Relaxed point defects in Y6Zn6PtCu23 (P3m1)

Each is one defect in a periodic cell, named by the atoms that it adds and removes. Nearby atoms may have rearranged, and its site needn't be the most stable one. Unless it was free, the lattice is the bulk crystal's, which may come from another functional.

One Y vacancy (Cu69Pt3Y17Zn18), relaxed in PBEsol:
107
Lattice="-7.4143 -4.2807 0 14.8287 0 0 14.8287 8.5613 24.4226" pbc="T T T"
Cu -1.272 -2.155 1.483
Cu 6.215 -2.155 1.483
Cu -3.716 -2.146 1.523
Cu 1.242 -2.101 1.483
Cu 3.701 -2.101 1.483
Cu 8.659 -2.146 1.523
Cu 2.471 0.011 1.523
Cu 7.445 -0.025 1.483
Cu 12.326 -0.025 1.483
Zn 9.886 -0.343 3.126
Zn 0.297 0.171 3.126
Zn 4.646 0.171 3.126
Cu -2.531 -1.461 3.49
Cu 7.474 -1.461 3.49
Cu 2.471 -1.358 3.49
Y 0 -2.854 3.949
Y 4.943 -2.854 3.949
Cu -1.238 -0.715 5.48
Cu 1.237 -0.694 5.482
Cu 3.706 -0.694 5.482
Cu 6.181 -0.715 5.48
Cu 8.666 -0.724 5.482
Cu 11.105 -0.724 5.482
Cu 4.926 1.418 5.482
Cu 9.886 1.43 5.48
Cu 14.846 1.418 5.482
Zn 2.471 1.427 6.522
Zn 7.414 1.427 7.022
Zn 12.357 1.427 7.022
Pt -0.008 -0.005 7.606
Pt 4.951 -0.005 7.606
Pt 9.886 0.01 7.606
Y 2.471 -1.387 8.121
Y 4.908 2.834 8.121
Y 14.863 2.834 8.121
Cu 1.238 0.715 9.79
Cu 3.705 0.715 9.79
Cu 6.197 0.709 9.762
Cu 8.645 0.732 9.762
Cu 11.127 0.732 9.762
Cu 13.574 0.709 9.762
Cu 7.401 2.84 9.762
Cu 12.371 2.84 9.762
Cu 17.3 2.852 9.79
Zn 4.942 2.853 11.216
Zn 9.886 2.854 11.216
Zn 14.829 2.853 11.216
Cu 7.414 1.427 11.746
Cu 12.357 1.427 11.746
Cu 2.471 1.427 11.752
Y 7.41 4.278 12.286
Y 12.361 4.278 12.286
Y 17.3 4.285 12.286
Cu 3.719 2.147 13.793
Cu 6.166 2.146 13.794
Cu 8.661 2.148 13.794
Cu 11.111 2.148 13.794
Cu 13.605 2.146 13.794
Cu 16.053 2.147 13.793
Cu 9.886 4.268 13.793
Cu 14.83 4.267 13.794
Cu 19.77 4.267 13.794
Zn 7.414 4.28 15.312
Zn 12.358 4.28 15.312
Zn 17.3 4.281 15.312
Cu 4.943 2.854 15.795
Cu 9.886 2.854 15.795
Cu 14.829 2.854 15.795
Y 9.886 5.708 16.318
Y 14.829 5.708 16.318
Y 19.772 5.708 16.318
Cu 6.19 3.574 17.837
Cu 8.639 3.574 17.839
Cu 11.133 3.574 17.839
Cu 13.582 3.574 17.837
Cu 16.076 3.574 17.839
Cu 18.524 3.574 17.839
Cu 12.357 5.694 17.839
Cu 17.3 5.694 17.837
Cu 22.243 5.694 17.839
Zn 9.886 5.708 19.348
Zn 14.829 5.708 19.347
Zn 19.772 5.708 19.347
Cu 7.415 4.281 19.842
Cu 12.357 4.281 19.842
Cu 17.3 4.28 19.842
Y 12.357 7.135 20.358
Y 17.3 7.134 20.358
Y 22.243 7.135 20.358
Cu 8.661 5 21.891
Cu 11.11 5 21.891
Cu 13.603 5.002 21.885
Cu 16.053 4.999 21.885
Cu 18.548 4.999 21.885
Cu 20.997 5.002 21.885
Cu 14.83 7.122 21.885
Cu 19.77 7.122 21.885
Cu 24.714 7.122 21.891
Zn 12.356 7.134 23.381
Zn 17.3 7.136 23.381
Zn 22.244 7.134 23.381
Cu 9.886 5.708 23.892
Cu 14.829 5.708 23.883
Cu 19.772 5.708 23.883
Y 17.3 4.286 24.416
Y 14.824 8.559 24.416
Y 19.776 8.559 24.416

One Pt vacancy (Cu69Pt2Y18Zn18), relaxed in PBEsol:
107
Lattice="-7.4143 -4.2807 0 14.8287 0 0 14.8287 8.5613 24.4226" pbc="T T T"
Cu -3.697 -2.135 1.489
Cu -1.25 -2.132 1.499
Cu 1.25 -2.132 1.499
Cu 3.697 -2.135 1.489
Cu 6.193 -2.132 1.499
Cu 8.636 -2.132 1.499
Cu 2.472 -0.017 1.499
Cu 7.414 -0.011 1.489
Cu 12.357 -0.017 1.499
Zn 0 0 2.982
Zn 4.943 0 3.002
Zn 9.886 0 3.002
Cu -2.482 -1.433 3.502
Cu 2.482 -1.433 3.502
Cu 7.414 -1.415 3.502
Y -4.957 -2.862 4.008
Y 4.957 -2.862 4.008
Y 0 -2.837 4.008
Cu 3.69 -0.693 5.531
Cu 6.17 -0.738 5.531
Cu 8.659 -0.738 5.531
Cu 11.139 -0.693 5.531
Cu 4.969 1.432 5.531
Cu 9.86 1.432 5.531
Cu -1.201 -0.693 5.589
Cu 1.201 -0.693 5.589
Cu 14.829 1.386 5.589
Zn 7.414 1.336 7.019
Zn 2.551 1.473 7.019
Zn 12.278 1.473 7.019
Pt 4.943 0 7.635
Pt 9.886 0 7.635
Y -2.393 -1.382 8.128
Y 2.393 -1.382 8.128
Y 14.829 2.764 8.128
Cu 3.685 0.726 9.749
Cu 6.201 0.727 9.749
Cu 8.628 0.727 9.749
Cu 11.144 0.726 9.749
Cu 12.358 2.828 9.749
Cu 17.3 2.828 9.749
Cu 1.231 0.711 9.787
Cu 13.598 0.711 9.787
Cu 7.414 2.859 9.787
Zn 4.935 2.849 11.203
Zn 9.894 2.849 11.203
Zn 14.829 2.863 11.203
Cu 2.493 1.439 11.754
Cu 7.414 1.402 11.754
Cu 12.336 1.439 11.754
Y 7.414 4.281 12.274
Y 12.357 4.281 12.266
Y 17.3 4.281 12.266
Cu 3.721 2.148 13.8
Cu 6.167 2.147 13.784
Cu 8.662 2.147 13.784
Cu 11.108 2.148 13.8
Cu 13.605 2.147 13.784
Cu 16.052 2.147 13.784
Cu 9.886 4.267 13.784
Cu 14.829 4.265 13.8
Cu 19.772 4.267 13.784
Zn 7.414 4.281 15.297
Zn 12.357 4.281 15.295
Zn 17.3 4.281 15.295
Cu 14.829 2.847 15.79
Cu 4.948 2.857 15.79
Cu 9.88 2.857 15.79
Y 9.887 5.708 16.309
Y 14.829 5.706 16.309
Y 19.77 5.708 16.309
Cu 6.191 3.574 17.833
Cu 8.638 3.574 17.833
Cu 11.133 3.574 17.83
Cu 13.581 3.574 17.83
Cu 16.076 3.574 17.83
Cu 18.524 3.574 17.83
Cu 12.357 5.694 17.83
Cu 17.3 5.694 17.83
Cu 22.243 5.694 17.833
Zn 9.884 5.707 19.339
Zn 14.829 5.71 19.339
Zn 19.773 5.707 19.339
Cu 7.414 4.281 19.833
Cu 12.357 4.281 19.832
Cu 17.3 4.281 19.832
Y 14.829 2.854 20.351
Y 12.357 7.134 20.351
Y 17.301 7.134 20.351
Cu 8.662 5.001 21.873
Cu 11.109 5.001 21.875
Cu 13.605 5.002 21.875
Cu 16.052 5.002 21.875
Cu 18.549 5.001 21.875
Cu 20.996 5.001 21.873
Cu 14.829 7.121 21.873
Cu 19.772 7.12 21.875
Cu 24.714 7.12 21.875
Zn 12.359 7.135 23.382
Zn 17.299 7.135 23.382
Zn 22.243 7.133 23.382
Cu 9.88 5.704 23.877
Cu 14.829 5.714 23.877
Cu 19.777 5.704 23.877
Y 7.414 4.281 24.395
Y 12.357 4.281 24.391
Y 17.3 4.281 24.391

One Cu vacancy (Cu68Pt3Y18Zn18), relaxed in PBEsol:
107
Lattice="-7.4143 -4.2807 0 14.8287 0 0 14.8287 8.5613 24.4226" pbc="T T T"
Cu -3.691 -2.133 1.483
Cu -1.243 -2.136 1.488
Cu 1.252 -2.135 1.484
Cu 3.699 -2.136 1.488
Cu 6.193 -2.134 1.486
Cu 8.64 -2.135 1.478
Cu 2.473 -0.018 1.483
Cu 7.417 -0.016 1.486
Cu 12.361 -0.016 1.484
Zn 0.003 -0.002 2.995
Zn 4.954 -0.007 2.993
Zn 9.889 -0.002 2.995
Cu -2.461 -1.428 3.493
Cu 2.478 -1.436 3.493
Cu 7.427 -1.434 3.489
Y -4.935 -2.858 3.982
Y 0.008 -2.853 3.999
Y 4.946 -2.861 3.999
Cu -1.225 -0.72 5.545
Cu 1.245 -0.715 5.522
Cu 3.718 -0.71 5.528
Cu 6.183 -0.716 5.506
Cu 8.663 -0.709 5.523
Cu 11.128 -0.72 5.522
Cu 4.945 1.416 5.528
Cu 9.897 1.421 5.545
Cu 14.831 1.413 5.523
Zn 2.48 1.422 7.01
Zn 7.459 1.434 7.066
Zn 12.374 1.384 7.066
Pt 0.04 -0.007 7.645
Pt 4.977 -0.02 7.638
Pt 9.912 -0.032 7.645
Y 2.528 -1.411 8.174
Y 4.957 2.797 8.174
Y 14.863 2.834 8.157
Cu 6.22 0.693 9.748
Cu 12.396 2.828 9.748
Cu 1.312 0.692 9.801
Cu 8.673 0.713 9.781
Cu 11.158 0.704 9.785
Cu 13.605 0.694 9.781
Cu 7.44 2.827 9.785
Cu 17.357 2.798 9.801
Zn 9.823 2.828 11.263
Zn 14.795 2.873 11.252
Zn 19.762 2.921 11.263
Cu 7.388 1.421 11.744
Cu 12.35 1.453 11.744
Cu 17.284 1.436 11.755
Y 4.881 0.036 12.18
Y 17.283 4.274 12.287
Y 22.241 4.299 12.287
Cu 6.147 2.15 13.776
Cu 8.643 2.148 13.792
Cu 11.097 2.163 13.776
Cu 13.58 2.178 13.773
Cu 16.036 2.157 13.816
Cu 18.537 2.152 13.782
Cu 9.876 4.273 13.782
Cu 14.79 4.274 13.773
Cu 19.762 4.283 13.792
Zn 12.34 4.291 15.244
Zn 17.283 4.292 15.309
Zn 22.225 4.29 15.309
Cu 9.869 2.859 15.782
Cu 14.804 2.868 15.788
Cu 19.759 2.866 15.782
Y 12.342 1.445 16.306
Y 14.805 5.712 16.306
Y 24.706 5.712 16.308
Cu 8.624 3.579 17.823
Cu 11.119 3.582 17.825
Cu 13.568 3.581 17.833
Cu 16.064 3.58 17.825
Cu 18.513 3.584 17.823
Cu 21.004 3.585 17.824
Cu 12.344 5.702 17.825
Cu 17.283 5.701 17.824
Cu 22.232 5.702 17.825
Zn 14.822 5.712 19.332
Zn 19.765 5.711 19.332
Zn 24.708 5.711 19.334
Cu 12.347 4.287 19.827
Cu 17.293 4.286 19.825
Cu 22.235 4.284 19.825
Y 9.879 2.858 20.345
Y 14.822 2.858 20.347
Y 19.765 2.858 20.345
Cu 11.105 5.003 21.867
Cu 13.6 5.005 21.867
Cu 16.048 5.003 21.868
Cu 18.543 5.005 21.867
Cu 20.991 5.004 21.868
Cu 23.486 5.004 21.866
Cu 14.823 7.123 21.867
Cu 19.766 7.123 21.867
Cu 24.71 7.123 21.866
Zn 12.356 7.134 23.373
Zn 17.3 7.136 23.373
Zn 22.243 7.134 23.374
Cu 9.887 5.707 23.867
Cu 14.828 5.708 23.869
Cu 19.771 5.708 23.869
Y 7.413 4.28 24.385
Y 12.359 4.28 24.385
Y 17.301 4.282 24.385

One Zn vacancy (Cu69Pt3Y18Zn17), relaxed in PBEsol:
107
Lattice="-7.4143 -4.2807 0 14.8287 0 0 14.8287 8.5613 24.4226" pbc="T T T"
Cu -3.703 -2.138 1.498
Cu -1.252 -2.133 1.472
Cu 1.25 -2.13 1.472
Cu 3.692 -2.13 1.472
Cu 6.195 -2.133 1.472
Cu 8.645 -2.138 1.498
Cu 2.471 -0.005 1.498
Cu 7.416 -0.018 1.472
Cu 12.356 -0.018 1.472
Zn 0.017 0.01 2.98
Zn 4.926 0.01 2.98
Zn 9.886 -0.019 2.98
Cu -2.483 -1.434 3.484
Cu 2.471 -1.414 3.484
Cu 7.426 -1.434 3.484
Y 0 -2.854 3.957
Y 4.943 -2.854 3.957
Y -4.943 -2.854 4.062
Cu -1.248 -0.721 5.492
Cu 1.2 -0.731 5.511
Cu 3.743 -0.731 5.511
Cu 6.191 -0.721 5.492
Cu 8.652 -0.673 5.511
Cu 11.119 -0.673 5.511
Cu 4.977 1.405 5.511
Cu 9.886 1.441 5.492
Cu 14.795 1.405 5.511
Zn 7.414 1.427 7.065
Zn 12.357 1.427 7.065
Pt -0.089 -0.051 7.633
Pt 5.032 -0.051 7.633
Pt 9.886 0.102 7.633
Y 2.471 -1.33 8.121
Y 4.859 2.805 8.121
Y 14.913 2.805 8.121
Cu 1.234 0.712 9.798
Cu 3.709 0.712 9.798
Cu 6.203 0.707 9.786
Cu 8.643 0.738 9.786
Cu 11.128 0.738 9.786
Cu 13.569 0.707 9.786
Cu 7.397 2.836 9.786
Cu 12.375 2.836 9.786
Cu 17.3 2.856 9.798
Zn 4.935 2.849 11.222
Zn 14.836 2.849 11.222
Zn 9.886 2.863 11.222
Cu 2.471 1.427 11.76
Cu 7.414 1.427 11.766
Cu 12.357 1.427 11.766
Y 7.406 4.276 12.298
Y 12.366 4.276 12.298
Y 17.3 4.29 12.298
Cu 3.72 2.148 13.794
Cu 6.166 2.146 13.804
Cu 8.661 2.149 13.804
Cu 11.111 2.149 13.804
Cu 13.606 2.146 13.804
Cu 16.052 2.148 13.794
Cu 9.886 4.266 13.794
Cu 14.83 4.267 13.804
Cu 19.77 4.267 13.804
Zn 7.413 4.28 15.319
Zn 12.359 4.28 15.319
Zn 17.3 4.282 15.319
Cu 4.94 2.852 15.797
Cu 9.886 2.857 15.797
Cu 14.831 2.852 15.797
Y 9.886 5.708 16.314
Y 14.829 5.708 16.323
Y 19.772 5.708 16.323
Cu 6.19 3.574 17.833
Cu 8.639 3.576 17.832
Cu 11.132 3.576 17.832
Cu 13.582 3.574 17.833
Cu 16.077 3.573 17.832
Cu 18.523 3.573 17.832
Cu 12.355 5.694 17.832
Cu 17.3 5.695 17.833
Cu 22.245 5.694 17.832
Zn 9.886 5.708 19.339
Zn 14.829 5.708 19.347
Zn 19.772 5.708 19.347
Cu 7.415 4.281 19.829
Cu 12.357 4.281 19.829
Cu 17.3 4.28 19.829
Y 4.942 2.853 20.349
Y 9.886 2.855 20.349
Y 14.83 2.853 20.349
Cu 8.663 5.002 21.867
Cu 11.108 5.002 21.867
Cu 13.605 5.001 21.866
Cu 16.053 5.002 21.866
Cu 18.548 5.002 21.866
Cu 20.995 5.001 21.866
Cu 14.828 7.12 21.866
Cu 19.772 7.12 21.866
Cu 24.714 7.119 21.867
Zn 12.362 7.137 23.373
Zn 17.3 7.128 23.373
Zn 22.238 7.137 23.373
Cu 9.886 5.708 23.871
Cu 14.829 5.708 23.864
Cu 19.772 5.708 23.864
Y 7.42 4.284 24.377
Y 12.351 4.284 24.377
Y 17.3 4.274 24.377
